Relaxed structures from a DFT study of a Mo vacancy in a stack of amorphous Al2O3 between Mo(110) electrodes with 6.2 more O per nm²

They can include metastable forms and reference structures, such as a clean host or a free molecule. Learned potentials proposed many of the starting structures, and made any amorphous part.

A periodic cell (Al66Mo79O113), relaxed in r2SCAN:
258
Lattice="10.3305 0 0 -0.961 10.8722 0 -0.2995 -0.2662 28.168" pbc="T T T"
Mo 1.621 2.467 0.013
Mo 9.382 2.987 0.023
Mo 6.51 3.838 0.015
Mo 8.808 5.839 0.03
Mo 6.896 1.129 0.115
Mo 4.262 1.689 0.103
Mo 1.054 5.292 0.098
Mo 3.429 9.952 0.061
Mo 0.834 10.627 0.093
Mo 3.587 7.262 0.179
Mo -0.442 9.59 2.127
Mo 7.277 10.194 2.133
Mo 2.951 0.739 2.219
Mo 7.953 2.04 2.216
Mo 2.691 3.46 2.166
Mo 7.702 4.806 2.191
Mo 5.077 5.467 2.245
Mo 2.439 6.165 2.215
Mo -0.219 6.906 2.221
Mo 7.463 7.542 2.166
Mo 4.845 8.192 2.197
Mo 0.299 1.419 2.25
Mo 5.328 2.746 2.253
Mo 0.013 4.103 2.253
Mo 2.161 8.898 2.27
Mo 4.628 10.85 2.254
Mo 9.411 0.399 4.416
Mo 3.899 4.465 4.441
Mo 1.237 5.178 4.437
Mo 6.298 6.516 4.408
Mo 1.006 7.888 4.411
Mo 8.678 8.572 4.433
Mo 6.059 9.234 4.444
Mo 6.814 1.072 4.464
Mo 4.141 1.744 4.456
Mo 1.491 2.43 4.459
Mo 9.169 3.138 4.459
Mo 6.54 3.765 4.458
Mo 8.926 5.845 4.467
Mo 3.651 7.2 4.459
Mo 3.434 9.911 4.479
Mo 0.763 10.583 4.454
Mo 2.69 3.437 6.632
Mo 5.072 5.449 6.626
Mo 7.474 7.586 6.645
Mo -0.465 9.588 6.603
Mo 2.941 0.703 6.721
Mo 0.281 1.437 6.651
Mo 7.978 2.076 6.73
Mo 5.376 2.691 6.696
Mo 0.046 4.137 6.702
Mo 7.706 4.836 6.663
Mo 2.447 6.149 6.653
Mo -0.221 6.873 6.702
Mo 4.856 8.154 6.697
Mo 2.199 8.86 6.722
Mo 7.233 10.269 6.707
Mo 5.606 -0.02 6.774
Mo 4.093 1.668 8.842
Mo 9.227 3.367 8.831
Mo 3.979 4.287 8.839
Mo 8.847 5.985 8.764
Mo 6.166 6.263 8.792
Mo 0.96 8.002 8.796
Mo 9.582 0.486 8.877
Mo 1.562 2.394 8.886
Mo 6.635 3.697 8.882
Mo 1.378 5.162 8.851
Mo 8.671 8.75 8.902
Mo 5.945 8.955 8.918
Mo 3.541 9.76 8.95
Mo 0.731 10.579 8.863
Mo 3.6 7.108 9.072
O -0.273 5.049 10.128
O 7.605 7.258 10.064
O 7.389 10.099 10.124
O 4.812 0.341 10.246
O 2.459 1.078 10.241
O -0.123 2.178 10.243
O 2.328 3.872 10.248
O 1.733 6.7 10.226
O 4.621 5.701 10.271
O 4.561 8.509 10.538
O 6.507 4.079 10.951
Al 0.27 6.493 11.404
Al 3.638 0.366 11.619
O 7.385 1.41 11.552
Al 8.2 -0.08 11.838
Al 2.7 3.257 11.835
Al 5.316 5.098 11.843
Al 7.631 7.188 11.843
Al -0.115 2.129 12.035
Al 7.319 3.006 12.092
O 0.467 8.173 12.098
O 9.919 0.389 12.222
O 3.958 2.056 12.151
O 8.969 6.165 12.187
O 5.946 6.746 12.303
O 8.064 8.84 12.342
Al 4.63 8.118 12.4
O 1.286 10.431 12.422
O 9.01 3.349 12.549
Al -0.39 9.745 12.51
O 3.684 4.573 12.645
O 3.677 9.892 12.627
O 0.931 5.45 12.704
O 3.088 7.281 12.72
Al 2.032 8.802 12.834
O 1.378 2.705 12.883
O 6.068 3.798 13.313
Al 9.579 4.867 13.377
Al 2.512 5.756 13.416
O 6.578 10.464 13.553
Al 4.672 2.634 13.658
Al 7.77 9.271 14.072
Al 4.784 10.424 14.059
O 5.057 8.541 14.157
O 5.612 1.333 14.284
O -0.817 9.585 14.308
O 8.15 5.325 14.423
O 1.742 8.588 14.549
Al 1.725 3.18 14.756
O 0.078 4.064 14.82
O 3.373 2.452 14.863
Al 6.767 4.3 14.919
O 2.265 5.054 15.036
O 7.415 7.906 15.071
O 7.988 3.022 15.436
O -0.184 6.918 15.433
Al 0.175 8.687 15.491
Al 8.41 6.555 15.604
O 3.703 10.457 15.565
O 5.886 5.82 15.652
Al 5.623 7.679 15.65
Al 2.847 9 15.865
Al 4.688 1.445 15.954
O 5.557 3.355 16.093
Al 0.813 5.553 16.111
O 0.957 2.286 16.22
Al 9.603 3.149 16.257
O 3.906 7.689 16.35
O 1.386 9.277 16.809
Al 7.108 2.611 16.922
O 6.348 9.098 17.008
O 9.231 9.094 17.007
O 6.17 1.1 17.083
O -0.435 4.694 17.164
Al 5.573 4.93 17.229
O 8.1 6.631 17.327
O 1.716 6.391 17.44
O 3.484 1.355 17.458
O 8.768 2.113 17.596
Al 1.75 1.696 17.664
Al 7.793 8.331 17.679
O 7.118 4.212 17.809
Al 3.569 6.68 17.77
O 3.861 4.802 17.909
Al 5.712 10.483 17.903
Al 0.222 9.568 18.024
O 5.428 6.617 18.109
Al 8.683 5.233 18.495
O 1.155 0.321 18.626
O 4.204 9.899 18.589
Al 4.184 0.484 18.835
O 1.683 2.971 18.926
Al 1.133 6.822 19.072
Al 2.966 4.154 19.246
O 7.566 0.316 19.3
Al 8.482 1.933 19.326
O 2.96 7.573 19.269
O -0.524 6.385 19.484
O 7.576 8.197 19.48
O 0.335 8.578 19.462
Al 6.273 6.851 19.621
O 9.266 3.791 19.712
O 7.462 5.645 19.908
O 2.196 10.345 19.886
O 5.119 1.353 19.97
O 2.046 5.474 20.034
Al 3.401 9.091 20.146
Al 0.443 3.042 20.188
O 9.965 1.427 20.328
O 7.168 2.728 20.294
Al 9.172 7.882 20.387
Al 0.553 10.676 20.456
O 3.803 3.506 20.654
Al 6.483 0.392 20.793
O 4.929 6.636 20.752
Al 7.748 4.29 20.941
Al 5.458 2.799 21.035
Al 3.157 6.542 20.968
O 4.758 9.644 21.162
O -0.86 9.801 21.287
O 2.607 8.093 21.676
Al 9.503 0.482 21.836
O 1.99 0.767 21.82
O 1.107 3.524 21.794
O 6.111 4.38 21.864
O 6.922 10.567 21.934
O 6.032 1.524 22.212
Al 2.892 3.788 22.206
O 9.065 7.524 22.183
O 8.874 4.704 22.29
O 3.443 5.478 22.412
Al 5.317 5.908 22.423
O 8.917 2.108 22.459
Al 5.874 9.196 22.463
O 6.259 7.488 22.683
Al -0.357 3.455 22.826
Al -0.996 9.148 23.127
Al 2.993 0.871 23.209
Al 7.373 1.938 23.227
O 3.656 2.568 23.224
Al 8.917 6.135 23.288
Al 2.21 8.535 23.334
O -0.13 0.12 23.485
O 2.841 10.167 23.664
O 0.511 8.566 23.864
O 5.357 9.233 24.176
O 7.096 3.311 24.302
O 0.03 5.787 24.286
O 5.145 5.886 24.317
O 7.927 8.986 24.33
O 0.149 3.019 24.413
O 7.605 6.141 24.444
O 7.387 0.857 24.613
O 2.512 7.299 24.594
Al 6.605 7.696 24.555
Al 0.478 1.253 24.744
O 2.207 1.296 24.762
O 2.562 4.323 24.865
Al 3.491 5.86 25.036
Al 4.129 10.27 24.951
Al 6.451 4.805 25.054
Al 3.534 2.666 25.16
Al 0.691 7.27 25.203
Al 7.526 10.506 25.239
O 4.845 1.137 25.294
Al 0.822 4.458 25.352
Al 6.3 2.151 25.485
O 5.119 3.572 25.73
O 9.906 0.425 25.999
O 6.579 7.759 26.447
O 1.195 5.987 26.454
O -0.372 8.096 26.451
O 4.12 9.447 26.5
O 7.017 5.009 26.809
O 4.056 5.904 26.754
O 7.296 2.331 26.944
O 0.337 3.504 26.853
O 6.752 10.428 26.905
O 2.963 2.656 26.954
Mo 8.368 7.951 27.874
Mo 5.872 6.386 27.964
Mo 5.667 8.953 27.973
Mo 9.365 0.289 28.073
Mo 3.806 4.264 28.15
Mo 0.683 7.557 28.158

A periodic cell (Al66Mo79O113), relaxed in r2SCAN:
258
Lattice="10.3305 0 0 -0.961 10.8722 0 -0.2995 -0.2662 28.168" pbc="T T T"
Mo 1.604 2.492 0.019
Mo 9.367 3.009 0.031
Mo 6.486 3.856 0.012
Mo 8.793 5.864 0.035
Mo 6.881 1.147 0.121
Mo 4.241 1.71 0.11
Mo 1.036 5.313 0.104
Mo 3.411 9.974 0.061
Mo 0.813 10.65 0.09
Mo 3.567 7.286 0.18
Mo -0.468 9.618 2.131
Mo 7.252 10.224 2.145
Mo 2.925 0.767 2.225
Mo 7.93 2.068 2.224
Mo 2.667 3.487 2.173
Mo 7.679 4.833 2.198
Mo 2.412 6.196 2.22
Mo -0.241 6.932 2.231
Mo 7.437 7.572 2.17
Mo 4.822 8.22 2.195
Mo 5.568 0.007 2.259
Mo 0.278 1.445 2.26
Mo 5.304 2.772 2.258
Mo -0.015 4.13 2.259
Mo 5.053 5.494 2.252
Mo 2.138 8.929 2.275
Mo 9.386 0.431 4.436
Mo 3.878 4.504 4.446
Mo 1.216 5.212 4.447
Mo 6.271 6.554 4.408
Mo 0.971 7.925 4.418
Mo 8.65 8.606 4.448
Mo 6.781 1.108 4.477
Mo 4.12 1.777 4.456
Mo 1.466 2.467 4.461
Mo 9.148 3.163 4.469
Mo 6.52 3.805 4.462
Mo 8.894 5.882 4.473
Mo 3.629 7.241 4.468
Mo 6.028 9.274 4.456
Mo 3.406 9.94 4.472
Mo 0.74 10.619 4.475
Mo 2.68 3.453 6.643
Mo 5.049 5.502 6.646
Mo 2.413 6.194 6.637
Mo -0.495 9.631 6.649
Mo 2.903 0.723 6.699
Mo 0.252 1.463 6.682
Mo 5.339 2.744 6.691
Mo 0.024 4.166 6.705
Mo 7.688 4.876 6.658
Mo -0.247 6.912 6.702
Mo 7.441 7.638 6.667
Mo 4.82 8.211 6.696
Mo 2.174 8.9 6.738
Mo 7.215 10.317 6.722
Mo 5.58 0.041 6.788
Mo 7.947 2.131 6.761
Mo 8.828 5.966 8.739
Mo 9.207 3.368 8.844
Mo 3.909 4.416 8.847
Mo 1.353 5.203 8.831
Mo 6.176 6.371 8.79
Mo 0.924 8.033 8.804
Mo 9.59 0.502 8.891
Mo 4.149 1.612 8.856
Mo 1.583 2.434 8.891
Mo 8.604 8.753 8.912
Mo 5.873 9.131 8.925
Mo 3.421 9.853 8.946
Mo 0.813 10.614 8.895
Mo 6.608 3.767 8.964
Mo 3.608 7.163 9.062
O 4.901 3.05 10.007
O -0.295 5.042 10.109
O 7.7 7.173 10.082
O -0.113 2.183 10.228
O 2.313 3.937 10.212
O 1.701 6.72 10.203
O 7.326 10.099 10.156
O 4.638 5.786 10.259
O 2.47 1.412 10.458
O 4.477 8.567 10.484
O 6.793 4.351 11.014
Al 0.271 6.434 11.421
Al 3.594 0.213 11.521
O 7.34 1.481 11.507
Al 2.828 2.943 11.648
Al 8.167 0.005 11.826
Al 5.34 5.078 11.805
Al 7.649 7.112 11.861
Al -0.021 2.1 12.035
Al 7.392 3.074 12.086
O 0.457 8.107 12.077
O 9.911 0.368 12.185
O 4.08 1.798 12.219
O 8.994 6.107 12.217
O 5.934 6.759 12.291
O 8.124 8.757 12.333
Al 4.619 8.101 12.407
O 1.255 10.349 12.389
O 3.736 4.42 12.526
Al -0.425 9.674 12.484
O 9.09 3.292 12.568
O 3.691 9.83 12.598
O 0.95 5.391 12.684
O 3.1 7.205 12.697
O 1.483 2.652 12.85
Al 2.01 8.72 12.817
O 6.105 3.74 13.3
Al 2.57 5.609 13.313
Al 9.623 4.824 13.389
O 6.571 10.413 13.476
Al 4.739 2.535 13.642
Al 7.77 9.225 14.029
Al 4.782 10.396 14.058
O 5.056 8.521 14.167
O -0.822 9.557 14.296
O 5.707 1.292 14.352
O 8.176 5.275 14.429
O 1.745 8.563 14.535
Al 1.795 3.13 14.711
O 0.131 4.03 14.818
O 3.44 2.4 14.865
Al 6.79 4.25 14.914
O 2.325 4.995 14.975
O 7.422 7.878 15.063
O 8.026 2.98 15.438
O -0.164 6.882 15.421
Al 0.178 8.662 15.482
O 5.91 5.788 15.645
Al 8.428 6.523 15.592
Al 5.633 7.644 15.647
O 3.698 10.427 15.561
Al 2.854 8.962 15.849
Al 4.717 1.412 15.964
O 5.6 3.329 16.107
Al 0.853 5.503 16.064
O 0.996 2.245 16.194
Al 9.644 3.109 16.247
O 3.923 7.664 16.351
O 1.4 9.235 16.806
Al 7.143 2.573 16.921
O 6.361 9.073 17.018
O 9.251 9.071 16.998
O 6.188 1.073 17.111
O -0.402 4.656 17.151
Al 5.605 4.896 17.222
O 8.125 6.603 17.319
O 1.748 6.336 17.416
O 3.504 1.331 17.468
Al 1.769 1.666 17.648
O 8.803 2.076 17.601
Al 7.814 8.305 17.664
O 7.154 4.181 17.814
Al 3.591 6.647 17.763
O 3.893 4.768 17.905
Al 5.726 10.453 17.92
Al 0.244 9.531 18.029
O 5.45 6.586 18.102
Al 8.702 5.191 18.471
O 1.161 0.296 18.612
O 4.212 9.878 18.612
Al 4.189 0.462 18.846
O 1.703 2.939 18.921
Al 1.145 6.774 19.041
Al 2.99 4.122 19.233
O 7.585 0.294 19.317
Al 8.507 1.91 19.33
O 2.973 7.546 19.264
O 0.336 8.495 19.433
O -0.499 6.303 19.48
O 7.603 8.164 19.47
Al 6.292 6.827 19.611
O 9.274 3.747 19.714
O 7.482 5.623 19.906
O 2.176 10.328 19.894
O 5.123 1.332 19.982
O 2.07 5.442 20.021
Al 0.468 3.035 20.184
Al 3.393 9.075 20.152
O -0.318 1.404 20.341
O 7.181 2.699 20.304
Al 9.193 7.8 20.355
Al 1.503 -0.113 20.459
O 3.819 3.488 20.654
O 4.948 6.621 20.748
Al 6.49 0.379 20.799
Al 7.761 4.269 20.937
Al 3.171 6.527 20.95
Al 5.469 2.782 21.037
O 4.756 9.636 21.173
O -0.815 9.82 21.299
O 2.622 8.074 21.675
Al 9.508 0.473 21.846
O 2.022 0.826 21.823
O 1.116 3.531 21.793
O 6.123 4.367 21.865
O 6.931 10.554 21.943
O 6.034 1.513 22.226
Al 2.903 3.783 22.195
O 9.075 7.514 22.165
O 8.881 4.697 22.292
O 3.455 5.471 22.408
Al 5.325 5.898 22.418
O 8.922 2.104 22.456
Al 5.876 9.187 22.465
O 6.263 7.48 22.689
Al -0.346 3.449 22.821
Al -0.985 9.144 23.103
Al 3.014 0.887 23.219
Al 7.379 1.941 23.229
O 3.669 2.59 23.246
Al 8.918 6.132 23.284
Al 2.215 8.533 23.325
O -0.13 0.121 23.498
O 2.842 10.168 23.664
O 0.515 8.567 23.857
O 5.362 9.232 24.182
O 7.097 3.314 24.308
O 0.029 5.797 24.291
O 5.147 5.886 24.322
O 7.937 8.981 24.322
O 0.156 3.023 24.414
O 7.611 6.14 24.45
O 7.4 0.864 24.62
O 2.512 7.307 24.598
Al 6.61 7.696 24.555
Al 0.489 1.257 24.747
O 2.217 1.305 24.772
O 2.559 4.339 24.889
Al 4.131 10.272 24.949
Al 3.494 5.872 25.035
Al 6.452 4.808 25.059
Al 3.534 2.685 25.167
Al 0.686 7.285 25.201
Al 7.544 10.507 25.229
O 4.85 1.14 25.296
Al 0.816 4.471 25.353
Al 6.303 2.153 25.486
O 5.124 3.577 25.749
O 9.919 0.427 26.009
O 1.177 6.011 26.469
O 6.574 7.772 26.454
O -0.385 8.117 26.45
O 4.116 9.462 26.506
O 7.007 5.028 26.82
O 4.044 5.923 26.762
O 0.317 3.527 26.857
O 6.758 10.441 26.906
O 7.285 2.346 26.954
O 2.951 2.676 26.961
Mo 8.357 7.972 27.878
Mo 5.857 6.407 27.971
Mo 5.655 8.974 27.976
Mo 9.351 0.314 28.073
Mo 3.784 4.285 28.159
Mo 0.662 7.58 28.157

A periodic cell (Al66Mo79O113), relaxed in r2SCAN:
258
Lattice="10.3305 0 0 -0.961 10.8722 0 -0.2995 -0.2662 28.168" pbc="T T T"
Mo 1.641 2.479 0.007
Mo 9.404 3.002 0.017
Mo 6.526 3.844 -0.002
Mo 8.822 5.849 0.023
Mo 3.449 9.964 0.048
Mo 6.918 1.145 0.11
Mo 4.279 1.704 0.096
Mo 1.077 5.314 0.091
Mo 0.856 10.644 0.084
Mo 3.598 7.277 0.177
Mo -0.426 9.598 2.115
Mo 7.292 10.209 2.123
Mo 5.611 -0.005 2.241
Mo 2.97 0.756 2.203
Mo 0.319 1.432 2.248
Mo 7.973 2.057 2.202
Mo 5.349 2.769 2.244
Mo 2.708 3.472 2.158
Mo 0.033 4.113 2.24
Mo 7.728 4.824 2.185
Mo 5.096 5.485 2.233
Mo 2.457 6.176 2.207
Mo -0.196 6.919 2.217
Mo 7.479 7.559 2.159
Mo 4.865 8.208 2.18
Mo 2.18 8.913 2.266
Mo 9.443 0.412 4.4
Mo 4.166 1.757 4.446
Mo 1.516 2.45 4.445
Mo 6.568 3.797 4.44
Mo 3.923 4.498 4.441
Mo 1.264 5.189 4.437
Mo 6.319 6.543 4.39
Mo 1.017 7.895 4.392
Mo 8.698 8.587 4.415
Mo 6.062 9.266 4.447
Mo 3.448 9.928 4.444
Mo 0.787 10.599 4.448
Mo 6.83 1.096 4.466
Mo 9.196 3.156 4.457
Mo 8.939 5.86 4.453
Mo 3.675 7.224 4.455
Mo 0.295 1.437 6.64
Mo 5.405 2.809 6.644
Mo 2.71 3.445 6.626
Mo 7.737 4.877 6.65
Mo 5.088 5.504 6.644
Mo 2.46 6.157 6.641
Mo -0.441 9.614 6.6
Mo 2.969 0.735 6.677
Mo 8.002 2.099 6.708
Mo 0.069 4.132 6.701
Mo -0.202 6.887 6.684
Mo 7.482 7.608 6.653
Mo 4.854 8.193 6.661
Mo 2.229 8.88 6.703
Mo 7.291 10.284 6.674
Mo 5.623 0.079 6.817
Mo 4.22 1.752 8.731
Mo 9.217 3.363 8.83
Mo 3.991 4.308 8.831
Mo 8.89 5.961 8.765
Mo 6.243 6.438 8.787
Mo 0.925 7.939 8.757
Mo 5.974 9.413 8.755
Mo 0.779 10.606 8.832
Mo 9.683 0.459 8.893
Mo 1.599 2.383 8.863
Mo 6.685 3.795 8.856
Mo 1.382 5.166 8.851
Mo 8.642 8.68 8.917
Mo 3.371 9.684 8.893
O 5.785 0.284 8.994
Mo 3.651 7.179 9.056
O 7.74 7.145 10.126
O 3.389 0.174 10.181
O -0.252 5.048 10.157
O 1.743 6.7 10.219
O 7.416 10.088 10.161
O -0.092 2.179 10.254
O 2.333 3.852 10.253
O 4.641 5.726 10.253
O 4.4 8.525 10.584
O 6.53 4.084 10.945
Al 0.29 6.466 11.407
O 7.294 1.366 11.588
Al 5.33 5.105 11.803
Al 8.182 -0.085 11.866
Al 3.576 0.299 11.903
Al 2.678 3.308 11.851
Al 7.655 7.161 11.885
Al -0.121 2.118 12.037
O 3.908 2.029 12.11
Al 7.305 2.983 12.077
O 0.461 8.168 12.094
O 9.893 0.385 12.251
O 9.006 6.162 12.253
O 5.952 6.739 12.302
Al 4.61 8.086 12.37
O 8.06 8.824 12.382
O 8.994 3.322 12.545
Al -0.451 9.709 12.554
O 1.209 10.425 12.604
O 3.707 4.561 12.662
O 0.961 5.409 12.703
O 3.661 9.917 12.669
O 3.074 7.266 12.77
O 1.376 2.681 12.881
Al 1.982 8.746 12.892
O 6.066 3.763 13.303
Al 9.575 4.838 13.385
Al 2.519 5.735 13.451
Al 4.655 2.635 13.637
O 6.578 10.46 13.598
O 5.056 8.52 14.139
Al 7.742 9.244 14.113
Al 4.795 10.4 14.096
O 5.564 1.308 14.261
O 8.137 5.284 14.436
O -0.85 9.548 14.353
O 1.719 8.539 14.6
O 3.355 2.433 14.839
Al 1.708 3.154 14.762
O 0.066 4.03 14.815
Al 6.753 4.258 14.915
O 2.254 5.021 15.056
O 7.392 7.862 15.087
O 7.974 2.979 15.433
O -0.2 6.888 15.45
Al 0.149 8.663 15.541
O 5.856 5.779 15.64
Al 8.398 6.514 15.614
Al 5.601 7.635 15.635
O 3.697 10.432 15.578
Al 2.832 8.984 15.9
Al 4.676 1.437 15.951
O 5.539 3.316 16.087
Al 0.801 5.528 16.124
O 0.944 2.26 16.217
Al 9.588 3.116 16.253
O 3.897 7.665 16.349
O 1.378 9.271 16.842
Al 7.099 2.577 16.923
O 6.34 9.085 17.014
O 9.232 9.063 17.033
O 6.159 1.073 17.073
O -0.451 4.662 17.158
Al 5.556 4.901 17.225
O 8.084 6.6 17.334
O 1.708 6.367 17.442
O 3.468 1.345 17.454
O 8.76 2.086 17.597
Al 1.734 1.68 17.664
Al 7.779 8.305 17.681
O 7.102 4.18 17.799
Al 3.562 6.66 17.777
O 3.85 4.778 17.907
Al 5.694 10.463 17.909
O 5.421 6.591 18.102
Al 0.22 9.542 18.067
Al 8.664 5.195 18.492
O 1.13 0.312 18.625
O 4.174 9.889 18.587
Al 4.156 0.472 18.838
O 1.672 2.957 18.927
Al 1.115 6.789 19.073
O 7.556 0.304 19.298
Al 8.483 1.918 19.332
Al 2.96 4.137 19.251
O 2.956 7.559 19.268
O -0.534 6.311 19.488
O 7.573 8.163 19.482
O 0.319 8.495 19.454
Al 6.264 6.825 19.618
O 9.245 3.749 19.706
O 7.444 5.609 19.9
O 2.147 10.335 19.883
O 5.097 1.34 19.97
O 2.043 5.46 20.032
Al 0.44 3.047 20.197
Al 3.369 9.086 20.153
O -0.34 1.413 20.341
O 7.154 2.698 20.303
Al 9.169 7.814 20.369
Al 1.485 -0.089 20.475
O 3.789 3.496 20.66
O 4.924 6.618 20.747
Al 6.472 0.389 20.79
Al 7.727 4.266 20.949
Al 5.435 2.783 21.048
Al 3.153 6.538 20.962
O 4.748 9.638 21.149
O -0.831 9.832 21.293
O 2.608 8.091 21.67
Al 9.489 0.481 21.849
O 2.024 0.845 21.823
O 1.093 3.541 21.798
O 6.097 4.364 21.865
O 6.916 10.562 21.925
O 6.014 1.506 22.218
Al 2.881 3.793 22.216
O 9.071 7.524 22.167
O 8.862 4.704 22.281
O 3.436 5.481 22.409
Al 5.31 5.9 22.423
Al 5.869 9.185 22.447
O 8.902 2.112 22.452
O 6.263 7.479 22.667
Al -0.371 3.459 22.831
Al -0.984 9.155 23.108
Al 3.024 0.895 23.217
Al 7.36 1.931 23.225
O 3.681 2.594 23.231
Al 8.918 6.138 23.278
Al 2.217 8.544 23.327
O -0.126 0.133 23.486
O 2.848 10.176 23.653
O 0.516 8.572 23.849
O 5.354 9.222 24.158
O 7.094 3.31 24.294
O 0.033 5.79 24.268
O 5.145 5.882 24.31
O 7.933 8.993 24.309
O 0.149 3.024 24.411
O 7.606 6.144 24.433
Al 6.612 7.703 24.544
O 7.39 0.85 24.61
O 2.518 7.309 24.583
Al 0.494 1.263 24.744
O 2.222 1.315 24.761
O 2.569 4.332 24.858
Al 4.145 10.28 24.936
Al 3.493 5.873 25.035
Al 6.456 4.808 25.052
Al 3.548 2.685 25.161
Al 0.695 7.276 25.189
Al 7.548 10.512 25.235
O 4.853 1.149 25.271
Al 0.829 4.467 25.345
Al 6.309 2.153 25.487
O 5.135 3.581 25.745
O 9.926 0.429 25.996
O 1.201 5.995 26.434
O 6.594 7.77 26.434
O -0.367 8.102 26.435
O 4.143 9.47 26.488
O 4.068 5.921 26.747
O 0.355 3.517 26.848
O 7.037 5.021 26.8
O 7.32 2.339 26.932
O 2.979 2.672 26.949
O 6.777 10.436 26.902
Mo 8.389 7.963 27.868
Mo 5.888 6.4 27.954
Mo 5.683 8.961 27.965
Mo 9.384 0.296 28.073
Mo 3.824 4.28 28.141
Mo 0.698 7.572 28.142
